Relaxed structures from a DFT study of these cases:
- (diisopropylamino)silane adsorbed on a full inhibitor layer of butanethiol (bound by BuSH → C4H9* + S* + ½ H2; 2.7 per nm²) on bare W(110)
- the reaction SiH3(NiPr2) → SiH2(NiPr2)* + H* (SiH3(NiPr2) = (diisopropylamino)silane) at a full inhibitor layer of butanethiol (bound by BuSH → C4H9* + S* + ½ H2; 2.7 per nm²) on bare W(110)
- the reaction SiH3(NiPr2) → SiH3* + NiPr2* (SiH3(NiPr2) = (diisopropylamino)silane) at a full inhibitor layer of butanethiol (bound by BuSH → C4H9* + S* + ½ H2; 2.7 per nm²) on bare W(110)
- the reaction [S]* + SiH3(NiPr2) → NiPr2* + [S]SiH3 (SiH3(NiPr2) = (diisopropylamino)silane) at a full inhibitor layer of butanethiol (bound by BuSH → C4H9* + S* + ½ H2; 2.7 per nm²) on bare W(110)
- (diisopropylamino)silane adsorbed on a full inhibitor layer of butanethiol (bound by BuSH → C4H9* + S* + ½ H2; 2.7 per nm²), less one molecule per cell, on bare W(110)
- the reaction SiH3(NiPr2) → SiH2(NiPr2)* + H* (SiH3(NiPr2) = (diisopropylamino)silane) at a full inhibitor layer of butanethiol (bound by BuSH → C4H9* + S* + ½ H2; 2.7 per nm²), less one molecule per cell, on bare W(110)

They can include metastable forms and reference structures, such as a clean host or a free molecule. Learned potentials proposed many of the starting structures, and made any amorphous part.

A slab (C18H44NS3SiW84), relaxed in r2SCAN+rVV10 with the first 42 atoms held:
151
Lattice="12.9382 0 0 -5.9863 11.47 0 0 0 25" pbc="T T F"
W 3.862 0.273 6
W 11.586 0.819 6
W 6.373 1.365 6
W 1.159 1.912 6
W 8.883 2.458 6
W 3.669 3.004 6
W -1.545 3.55 6
W 6.179 4.096 6
W 0.965 4.643 6
W 8.69 5.189 6
W 3.476 5.735 6
W -1.738 6.281 6
W 5.986 6.827 6
W 0.772 7.374 6
W 8.497 7.92 6
W 3.283 8.466 6
W -1.931 9.012 6
W 5.793 9.558 6
W 0.579 10.104 6
W -4.635 10.651 6
W 3.09 11.197 6
W 0 0 8.235
W 7.724 0.546 8.235
W 2.51 1.092 8.235
W 10.235 1.639 8.235
W 5.021 2.185 8.235
W -0.193 2.731 8.235
W 7.531 3.277 8.235
W 2.317 3.823 8.235
W 10.042 4.37 8.235
W 4.828 4.916 8.235
W -0.386 5.462 8.235
W 7.338 6.008 8.235
W 2.124 6.554 8.235
W -3.09 7.101 8.235
W 4.635 7.647 8.235
W -0.579 8.193 8.235
W 7.145 8.739 8.235
W 1.931 9.285 8.235
W -3.283 9.832 8.235
W 4.441 10.378 8.235
W -0.772 10.924 8.235
W 3.882 0.258 10.446
W -1.538 3.54 10.4
W 11.595 0.815 10.479
W 6.399 1.384 10.471
W 1.167 1.897 10.463
W 8.886 2.456 10.475
W 3.667 3.017 10.478
W 6.179 4.094 10.488
W 0.975 4.634 10.471
W 8.672 5.195 10.48
W 3.461 5.742 10.475
W -1.748 6.282 10.495
W 5.958 6.823 10.452
W 0.77 7.371 10.491
W 8.488 7.923 10.486
W 3.278 8.467 10.476
W -1.952 8.991 10.491
W 5.801 9.567 10.477
W 0.58 10.116 10.451
W -4.629 10.654 10.499
W 3.094 11.204 10.492
W 2.59 1.089 12.618
W -0.243 2.768 12.599
W 2.304 3.81 12.645
W 10.085 4.283 12.574
W 7.119 8.705 12.63
W -0.741 10.903 12.589
W 0.056 0.021 12.733
W 7.752 0.496 12.658
W 10.251 1.639 12.701
W 4.996 2.121 12.657
W 4.805 4.907 12.702
W -0.435 5.452 12.656
W 7.274 6.06 12.65
W 2.125 6.536 12.706
W -3.131 7.046 12.749
W 4.626 7.7 12.664
W -0.567 8.252 12.651
W 1.923 9.223 12.653
W -3.309 9.821 12.744
W 4.473 10.425 12.65
W 7.555 3.307 12.787
S 8.795 5.203 14.347
C 9.457 0.357 14.406
S 1.232 2.044 14.354
H 7.387 2.645 14.431
S -1.312 6.88 14.434
C 2.845 7.828 14.422
C -5.025 9.938 14.394
H 4.993 2.078 14.486
H 4.712 4.879 14.514
H 1.608 5.938 14.533
H 10.586 2.29 14.62
Si 5.771 3.557 14.623
H 8.37 0.212 14.687
H 2.448 8.867 14.663
H -2.752 9.989 14.661
H 7.252 10.816 14.689
H 3.943 10.851 14.724
H 3.909 7.86 14.783
H 7.301 9.066 14.759
C 10.034 1.493 15.244
C 2.019 6.816 15.194
C -3.758 10.033 15.239
H 1.084 7.294 15.494
H 6.143 0.733 15.732
H 9.217 2.087 15.664
H -3.693 11.035 15.675
H 11.853 0.536 15.833
H -3.694 7.975 15.849
H 6.992 6.103 15.861
H 3.687 1.611 15.997
H 3.483 5.476 16.026
C 11.039 1.093 16.31
H -0.884 3.003 16.336
N 5.78 3.526 16.349
H 5.289 6.277 16.268
C -3.63 8.963 16.317
H 1.288 4.381 16.35
C 2.637 6.075 16.369
H -1.47 9.042 16.42
C 6.262 5.993 16.663
C 6.316 1.081 16.754
H 7.376 1.326 16.859
H 10.551 0.406 17.011
C 3.956 1.943 17.002
C 11.59 2.309 17.042
H 8.389 4.286 16.988
C 1.608 5.17 17.036
H -4.49 9.056 16.99
C 5.441 2.285 17.098
H 3.023 6.813 17.082
C -2.328 9.102 17.094
H 3.343 2.812 17.244
C 6.266 4.59 17.253
H 0.719 5.733 17.333
H 6.088 0.251 17.427
H 6.533 6.7 17.451
H 10.793 2.847 17.562
H -2.284 10.062 17.613
H 3.71 1.139 17.701
H -0.593 2.026 17.777
C 7.659 4.265 17.8
H -2.226 8.308 17.836
H 2.02 4.693 17.927
H 5.641 2.532 18.146
H 5.561 4.6 18.098
H 7.689 3.279 18.268
H 7.959 5.001 18.55

A slab (C18H44NS3SiW84), relaxed in r2SCAN+rVV10 with the first 42 atoms held:
151
Lattice="12.9382 0 0 -5.9863 11.47 0 0 0 25" pbc="T T F"
W 3.862 0.273 6
W 11.586 0.819 6
W 6.373 1.365 6
W 1.159 1.912 6
W 8.883 2.458 6
W 3.669 3.004 6
W -1.545 3.55 6
W 6.179 4.096 6
W 0.965 4.643 6
W 8.69 5.189 6
W 3.476 5.735 6
W -1.738 6.281 6
W 5.986 6.827 6
W 0.772 7.374 6
W 8.497 7.92 6
W 3.283 8.466 6
W -1.931 9.012 6
W 5.793 9.558 6
W 0.579 10.104 6
W -4.635 10.651 6
W 3.09 11.197 6
W 0 0 8.235
W 7.724 0.546 8.235
W 2.51 1.092 8.235
W 10.235 1.639 8.235
W 5.021 2.185 8.235
W -0.193 2.731 8.235
W 7.531 3.277 8.235
W 2.317 3.823 8.235
W 10.042 4.37 8.235
W 4.828 4.916 8.235
W -0.386 5.462 8.235
W 7.338 6.008 8.235
W 2.124 6.554 8.235
W -3.09 7.101 8.235
W 4.635 7.647 8.235
W -0.579 8.193 8.235
W 7.145 8.739 8.235
W 1.931 9.285 8.235
W -3.283 9.832 8.235
W 4.441 10.378 8.235
W -0.772 10.924 8.235
W 3.882 0.253 10.444
W -1.54 3.544 10.406
W 5.959 6.824 10.446
W 11.594 0.818 10.478
W 6.398 1.376 10.469
W 1.168 1.898 10.462
W 8.889 2.451 10.48
W 3.669 3.018 10.476
W 6.176 4.093 10.486
W 0.975 4.636 10.472
W 8.672 5.194 10.483
W 3.461 5.746 10.478
W -1.75 6.279 10.503
W 0.77 7.371 10.489
W 8.488 7.92 10.49
W 3.279 8.469 10.469
W -1.954 8.989 10.493
W 5.804 9.565 10.47
W 0.58 10.117 10.453
W -4.629 10.652 10.495
W 3.092 11.202 10.486
W 2.581 1.09 12.617
W -0.241 2.768 12.607
W 2.306 3.816 12.644
W 10.074 4.286 12.59
W 7.272 6.059 12.647
W 7.121 8.714 12.633
W 1.909 9.228 12.636
W 4.474 10.426 12.628
W -0.748 10.898 12.589
W 0.056 0.01 12.716
W 7.744 0.51 12.713
W 10.272 1.634 12.691
W 4.991 2.113 12.653
W 4.812 4.911 12.701
W -0.426 5.455 12.661
W 2.132 6.533 12.708
W 4.627 7.706 12.659
W -0.573 8.243 12.657
W -3.313 9.82 12.74
W 7.541 3.287 12.764
W -3.134 7.044 12.759
H 7.597 1.942 14.003
C 9.527 0.274 14.401
S 1.291 2.136 14.36
S 8.723 5.148 14.365
S -1.313 6.869 14.444
C 2.846 7.894 14.369
C -5.033 9.957 14.398
H 4.924 2.032 14.48
H 4.737 4.852 14.539
H 10.589 2.244 14.639
Si 5.741 3.505 14.604
H 1.866 5.892 14.635
H 2.414 8.919 14.625
H 8.452 0.082 14.698
H 3.925 7.986 14.698
H -2.76 10.007 14.662
H 4.054 10.784 14.708
H 7.252 10.843 14.686
H 7.289 9.093 14.776
C 10.061 1.426 15.247
C 2.138 6.855 15.221
C -3.762 10.047 15.241
H 1.163 7.24 15.526
H 6.076 0.624 15.728
H 9.217 1.977 15.671
H -3.696 11.048 15.68
H 11.898 0.508 15.838
H -3.694 7.988 15.843
H 3.681 1.663 16.132
H 3.93 6.059 16.077
C 11.069 1.04 16.317
N 5.898 3.405 16.314
H 6.66 5.325 16.337
C -3.632 8.974 16.316
H -0.885 2.967 16.373
C 2.942 6.378 16.421
H -1.473 9.055 16.422
C 6.32 0.961 16.739
H 8.575 3.806 16.734
H 7.395 1.146 16.787
H 2.456 5.498 16.854
H 10.593 0.333 17.006
H -4.492 9.064 16.99
C 4.033 1.964 17.121
C 5.539 2.218 17.119
C 11.593 2.258 17.066
C 6.546 4.502 17.053
H 3.591 8.353 17.055
C -2.332 9.113 17.094
H 6.08 0.146 17.428
H 3.489 2.865 17.41
C 3.062 7.486 17.462
H 10.783 2.775 17.587
C 7.936 4.118 17.558
H -2.29 10.073 17.615
H 3.784 1.166 17.825
H -0.593 1.975 17.804
H 2.074 7.822 17.787
H -2.229 8.319 17.836
H 4.654 5.141 17.912
H 5.823 2.466 18.145
H 8.412 4.97 18.05
C 5.69 5.013 18.215
H 7.873 3.304 18.286
H 3.609 7.149 18.342
H 6.075 5.974 18.563
H 5.715 4.328 19.066

A slab (C18H44NS3SiW84), relaxed in r2SCAN+rVV10 with the first 42 atoms held:
151
Lattice="12.9382 0 0 -5.9863 11.47 0 0 0 25" pbc="T T F"
W 3.862 0.273 6
W 11.586 0.819 6
W 6.373 1.365 6
W 1.159 1.912 6
W 8.883 2.458 6
W 3.669 3.004 6
W -1.545 3.55 6
W 6.179 4.096 6
W 0.965 4.643 6
W 8.69 5.189 6
W 3.476 5.735 6
W -1.738 6.281 6
W 5.986 6.827 6
W 0.772 7.374 6
W 8.497 7.92 6
W 3.283 8.466 6
W -1.931 9.012 6
W 5.793 9.558 6
W 0.579 10.104 6
W -4.635 10.651 6
W 3.09 11.197 6
W 0 0 8.235
W 7.724 0.546 8.235
W 2.51 1.092 8.235
W 10.235 1.639 8.235
W 5.021 2.185 8.235
W -0.193 2.731 8.235
W 7.531 3.277 8.235
W 2.317 3.823 8.235
W 10.042 4.37 8.235
W 4.828 4.916 8.235
W -0.386 5.462 8.235
W 7.338 6.008 8.235
W 2.124 6.554 8.235
W -3.09 7.101 8.235
W 4.635 7.647 8.235
W -0.579 8.193 8.235
W 7.145 8.739 8.235
W 1.931 9.285 8.235
W -3.283 9.832 8.235
W 4.441 10.378 8.235
W -0.772 10.924 8.235
W 3.882 0.255 10.444
W -1.538 3.543 10.403
W 5.958 6.825 10.448
W 11.594 0.816 10.48
W 6.4 1.376 10.469
W 1.167 1.898 10.462
W 8.891 2.449 10.478
W 3.668 3.017 10.475
W 6.175 4.095 10.486
W 0.975 4.638 10.472
W 8.672 5.194 10.479
W 3.462 5.745 10.476
W -1.751 6.28 10.499
W 0.769 7.372 10.49
W 8.487 7.921 10.488
W 3.278 8.467 10.473
W -1.954 8.99 10.492
W 5.803 9.566 10.473
W 0.582 10.117 10.457
W -4.63 10.654 10.497
W 3.093 11.201 10.49
W 2.583 1.092 12.62
W -0.241 2.77 12.605
W 2.309 3.817 12.641
W 10.077 4.286 12.583
W 7.274 6.062 12.642
W 7.119 8.712 12.634
W 1.913 9.226 12.648
W 4.47 10.42 12.636
W -0.747 10.903 12.591
W 0.057 0.015 12.721
W 7.741 0.509 12.722
W 10.27 1.632 12.692
W 4.988 2.125 12.651
W 4.815 4.91 12.702
W -0.435 5.454 12.656
W 2.121 6.538 12.712
W 4.624 7.698 12.661
W -0.575 8.247 12.654
W -3.314 9.821 12.739
W 7.541 3.29 12.762
W -3.137 7.046 12.753
H 7.617 1.945 14
C 9.529 0.284 14.41
S 1.274 2.111 14.36
S 8.726 5.13 14.353
S -1.33 6.875 14.438
C 2.842 7.845 14.412
C -5.035 9.954 14.398
H 4.844 2.111 14.458
H 1.596 5.958 14.534
H 10.536 2.285 14.626
Si 5.802 3.497 14.616
H 4.802 4.83 14.556
H 2.444 8.886 14.649
H 8.451 0.087 14.7
H -2.763 9.993 14.664
H 4.059 10.8 14.724
H 7.245 10.836 14.688
H 3.906 7.877 14.776
H 7.289 9.086 14.771
C 10.047 1.45 15.247
C 2.017 6.838 15.189
C -3.765 10.048 15.242
H 1.085 7.317 15.499
H 9.197 1.982 15.686
H -3.695 11.053 15.67
H 11.92 0.582 15.804
H -3.704 7.994 15.864
H 5.249 1.291 16.022
H 3.503 5.517 15.976
H 6.755 5.883 16.025
C 11.091 1.103 16.295
H -0.935 3.065 16.281
N 5.959 3.224 16.318
H 1.3 4.408 16.323
C 2.655 6.095 16.348
C -3.645 8.984 16.327
H -1.485 9.055 16.448
H 3.322 2.662 16.645
H 8.601 4.181 16.755
C 5.362 1.977 16.866
H 5.231 5.861 16.919
H 10.651 0.399 17.011
C 11.607 2.348 17.006
C 1.647 5.174 17.022
C 6.289 5.618 16.977
H -4.509 9.08 16.995
H 3.045 6.831 17.06
C -2.349 9.129 17.112
C 6.51 4.151 17.326
H 7.208 0.986 17.44
C 3.967 2.249 17.424
H 0.771 5.732 17.363
H 10.807 2.843 17.56
C 7.995 3.91 17.62
H -2.306 10.098 17.617
H -0.53 2.104 17.706
H 6.745 6.247 17.746
H 3.509 1.327 17.794
C 6.24 1.242 17.873
H 8.201 2.873 17.873
H 2.085 4.666 17.882
H -2.256 8.349 17.869
H 5.742 0.31 18.152
H 4.004 2.959 18.254
H 5.953 3.957 18.251
H 8.312 4.534 18.46
H 6.404 1.814 18.789
